Relaxed surfaces of NaTaSe2 (P63/mmc)

Miller indices refer to the conventional cell with roughly a = 3.5 Å, c = 15.0 Å. A slab's termination, or an adsorbate's site, needn't be the most stable one. Unless it was free, the lattice is the bulk crystal's, which may come from another functional.

A (0001) slab (4 Na, 8 Se and 4 Ta atoms), relaxed in r2SCAN+rVV10:
16
Lattice="3.5218 0 0 0 6.0999 0 0 0 29.7156" pbc="T T F"
Na 0 6.091 7.628
Se 0 2.054 9.508
Se 1.761 5.064 9.531
Ta 0 0.017 11.146
Ta 1.761 3.032 11.142
Se 0 2.035 12.8
Se 1.761 5.081 12.785
Na 1.761 3.057 14.864
Na 0 6.093 14.852
Se 1.761 1.015 16.916
Se 0 4.069 16.931
Ta 0 0.018 18.573
Ta 1.761 3.033 18.57
Se 1.761 0.996 20.208
Se 0 4.086 20.184
Na 1.761 3.059 22.087

A (0001) slab (2 Na, 4 Se and 2 Ta atoms), relaxed in r2SCAN+rVV10 with the first 3 atoms held:
8
Lattice="3.5218 0 0 -1.7609 3.0499 0 0 0 27.6541" pbc="T T F"
Ta 0 0 11.154
Se 0 2.033 12.796
Na 0 0 14.858
Na 0 0 7.398
Se 0 2.033 9.511
Se 1.761 1.017 16.909
Ta 0 0 18.568
Se 1.761 1.017 20.174
